Relaxed structures: Fm-3m NbC(100) on R-3m Bi(0001)

9 cells of NbC(100) on 5 of Bi(0001), with [001] along [1-210]; the film is strained by +1.1% and −2.7% in the plane and +0.4% along its normal. The learned potential PET-MAD placed the film on the substrate, for up to three pairs of terminations. DFT then relaxed up to 6 Å on each side of the interface, with the rest of the substrate held and the rest of the film rigid, and the same atoms of each slab alone.

The interface (30 Bi, 54 C and 54 Nb atoms), relaxed in r2SCAN+rVV10:
138
Lattice="4.5237 0 0 -2.2618 19.5881 0 0 0 38.4" pbc="T T F"
Bi -0.006 2.616 7.174
Bi 2.256 6.534 7.174
Bi -0.006 10.451 7.174
Bi 2.256 14.369 7.174
Bi -0.006 18.286 7.174
Bi 4.516 0.007 8.774
Bi 2.254 3.924 8.774
Bi -0.007 7.842 8.774
Bi 2.254 11.76 8.774
Bi -0.007 15.677 8.774
Bi 2.259 1.305 11.321
Bi -0.003 5.222 11.321
Bi 2.259 9.14 11.321
Bi -0.003 13.058 11.321
Bi 2.259 16.975 11.321
Bi -0.003 2.6 12.938
Bi 2.259 6.559 12.944
Bi -0.003 10.435 12.938
Bi 2.259 14.387 12.934
Bi -0.003 18.298 12.935
Bi 2.252 11.814 15.231
Bi 2.255 3.917 15.25
Bi 0.001 15.689 15.325
Bi 2.25 19.571 15.419
Bi -0.02 7.837 15.638
Bi 2.249 1.393 16.916
Bi -0.01 13.058 16.875
Bi -0.006 5.035 17
Bi 2.242 9.381 17.032
Bi 2.264 16.928 17.039
C -0.041 1.686 19.88
C 2.221 3.872 19.883
C -0.043 6.061 19.931
C 2.219 8.2 19.926
C -0.042 10.388 19.883
C 2.221 12.571 19.873
C -0.042 14.761 19.902
C 2.217 16.927 19.933
C -0.042 19.092 19.896
Nb 2.22 1.685 20.015
Nb -0.042 3.879 20.026
Nb 2.22 10.384 20.031
Nb -0.042 12.58 20.009
Nb 2.221 6.045 20.076
Nb -0.042 8.213 20.076
Nb 2.22 14.753 20.061
Nb -0.042 16.926 20.072
Nb 2.219 19.098 20.064
C -0.042 3.863 22.145
C -0.042 12.571 22.145
C 2.22 14.744 22.144
C 2.219 19.107 22.149
Nb -0.042 1.704 22.187
C 2.22 1.692 22.155
Nb 2.22 3.85 22.196
Nb -0.042 6.03 22.214
C 2.22 6.041 22.151
C -0.042 8.22 22.156
Nb 2.22 8.23 22.214
Nb -0.042 10.412 22.194
C 2.22 10.401 22.153
Nb 2.22 12.563 22.186
Nb -0.042 14.735 22.205
C -0.043 16.925 22.153
Nb 2.219 16.922 22.222
Nb -0.042 19.116 22.204
C -0.042 1.689 24.439
Nb 2.22 1.69 24.388
Nb -0.042 3.869 24.389
C 2.219 3.868 24.441
C -0.041 6.046 24.45
Nb 2.219 6.044 24.393
Nb -0.041 8.219 24.395
C 2.218 8.217 24.448
C -0.04 10.395 24.44
Nb 2.219 10.394 24.39
Nb -0.042 12.574 24.386
C 2.217 12.573 24.438
C -0.04 14.751 24.445
Nb 2.219 14.751 24.388
Nb -0.042 16.924 24.395
C -0.041 19.099 24.443
Nb 2.219 19.1 24.392
C 2.218 16.926 24.45
Nb -0.043 1.69 26.671
C 2.219 1.69 26.671
C -0.043 3.867 26.671
Nb 2.219 3.867 26.671
Nb -0.043 6.043 26.671
C 2.219 6.043 26.671
C -0.043 8.22 26.671
Nb 2.219 8.22 26.671
Nb -0.042 10.396 26.671
C 2.219 10.396 26.671
C -0.042 12.573 26.671
Nb 2.219 12.573 26.671
Nb -0.043 14.749 26.671
C 2.219 14.749 26.671
C -0.043 16.926 26.671
Nb 2.219 16.926 26.671
Nb -0.043 19.102 26.671
C 2.219 19.102 26.671
C -0.044 1.69 28.926
Nb 2.217 1.691 28.869
Nb -0.045 3.867 28.869
C 2.217 3.866 28.926
C -0.044 6.043 28.926
Nb 2.217 6.044 28.869
Nb -0.045 8.22 28.869
C 2.217 8.219 28.926
C -0.044 10.396 28.926
Nb 2.217 10.397 28.869
Nb -0.045 12.573 28.869
C 2.217 12.572 28.926
C -0.044 14.749 28.926
Nb 2.217 14.75 28.869
Nb -0.045 16.926 28.869
C 2.217 16.925 28.926
C -0.044 19.102 28.926
Nb 2.217 19.102 28.869
Nb -0.043 1.692 30.999
Nb 2.218 3.869 30.999
Nb -0.043 6.045 30.999
Nb 2.219 8.222 30.999
Nb -0.043 10.398 30.999
Nb 2.219 12.575 30.999
Nb -0.043 14.751 30.999
Nb 2.219 16.928 30.999
Nb -0.043 19.104 30.999
C 2.22 1.691 31.224
C -0.042 3.867 31.224
C 2.22 6.044 31.224
C -0.042 8.22 31.224
C 2.22 10.397 31.224
C -0.042 12.573 31.224
C 2.22 14.75 31.224
C -0.042 16.926 31.224
C 2.22 19.102 31.224

The strained slab of Fm-3m NbC(100) alone (54 C and 54 Nb atoms), relaxed in r2SCAN+rVV10:
108
Lattice="4.5237 0 0 -2.2618 19.5881 0 0 0 25.6" pbc="T T F"
C -0.043 1.691 7.146
C 2.219 3.868 7.146
C -0.043 6.044 7.146
C 2.219 8.221 7.146
C -0.043 10.397 7.146
C 2.219 12.574 7.146
C -0.043 14.75 7.146
C 2.219 16.927 7.146
C -0.043 19.103 7.146
Nb 2.219 1.692 7.328
Nb -0.043 3.868 7.328
Nb 2.219 6.045 7.328
Nb -0.043 8.221 7.328
Nb 2.219 10.397 7.328
Nb -0.043 12.574 7.328
Nb 2.219 14.751 7.328
Nb -0.043 16.927 7.328
Nb 2.219 19.103 7.328
C 2.219 1.691 9.404
C -0.043 3.868 9.404
C 2.219 6.044 9.404
C -0.043 8.221 9.404
C 2.219 10.397 9.404
C -0.043 12.574 9.404
C 2.219 14.75 9.404
C -0.043 16.927 9.404
C 2.219 19.103 9.404
Nb -0.043 1.691 9.475
Nb 2.219 3.868 9.475
Nb -0.043 6.044 9.475
Nb 2.219 8.221 9.475
Nb -0.043 10.397 9.475
Nb 2.219 12.574 9.475
Nb -0.043 14.75 9.475
Nb 2.219 16.927 9.475
Nb -0.043 19.103 9.475
C -0.042 1.691 11.705
Nb 2.22 1.691 11.651
Nb -0.042 3.868 11.651
C 2.219 3.868 11.705
C -0.043 6.044 11.705
Nb 2.22 6.044 11.651
Nb -0.042 8.221 11.651
C 2.219 8.221 11.705
C -0.042 10.397 11.705
Nb 2.22 10.397 11.651
Nb -0.042 12.574 11.651
C 2.219 12.574 11.705
C -0.042 14.75 11.705
Nb 2.219 14.75 11.651
Nb -0.042 16.927 11.651
C 2.219 16.927 11.705
C -0.042 19.103 11.705
Nb 2.22 19.103 11.651
Nb -0.042 1.691 13.931
C 2.22 1.691 13.931
C -0.042 3.868 13.931
Nb 2.22 3.868 13.931
Nb -0.042 6.044 13.931
C 2.22 6.044 13.931
C -0.042 8.221 13.931
Nb 2.22 8.221 13.931
Nb -0.042 10.397 13.931
C 2.22 10.397 13.931
C -0.042 12.574 13.931
Nb 2.22 12.574 13.931
Nb -0.042 14.75 13.931
C 2.22 14.75 13.931
C -0.042 16.927 13.931
Nb 2.22 16.927 13.931
Nb -0.042 19.103 13.931
C 2.22 19.103 13.931
Nb 2.217 1.692 16.13
Nb -0.045 3.868 16.13
Nb 2.217 6.045 16.13
Nb -0.045 8.221 16.13
Nb 2.217 10.397 16.13
Nb -0.045 12.574 16.13
Nb 2.217 14.751 16.13
Nb -0.045 16.927 16.13
Nb 2.217 19.103 16.13
C -0.044 1.691 16.187
C 2.218 3.867 16.187
C -0.044 6.044 16.187
C 2.218 8.22 16.187
C -0.044 10.397 16.187
C 2.218 12.573 16.187
C -0.044 14.75 16.187
C 2.218 16.926 16.187
C -0.044 19.103 16.187
Nb -0.043 1.693 18.259
Nb 2.219 3.87 18.259
Nb -0.043 6.046 18.259
Nb 2.219 8.223 18.259
Nb -0.043 10.399 18.259
Nb 2.219 12.576 18.259
Nb -0.043 14.752 18.259
Nb 2.219 16.929 18.259
Nb -0.043 19.105 18.259
C 2.22 1.692 18.484
C -0.042 3.868 18.484
C 2.22 6.045 18.484
C -0.042 8.221 18.484
C 2.22 10.398 18.484
C -0.042 12.574 18.484
C 2.22 14.751 18.484
C -0.042 16.927 18.484
C 2.22 19.103 18.484
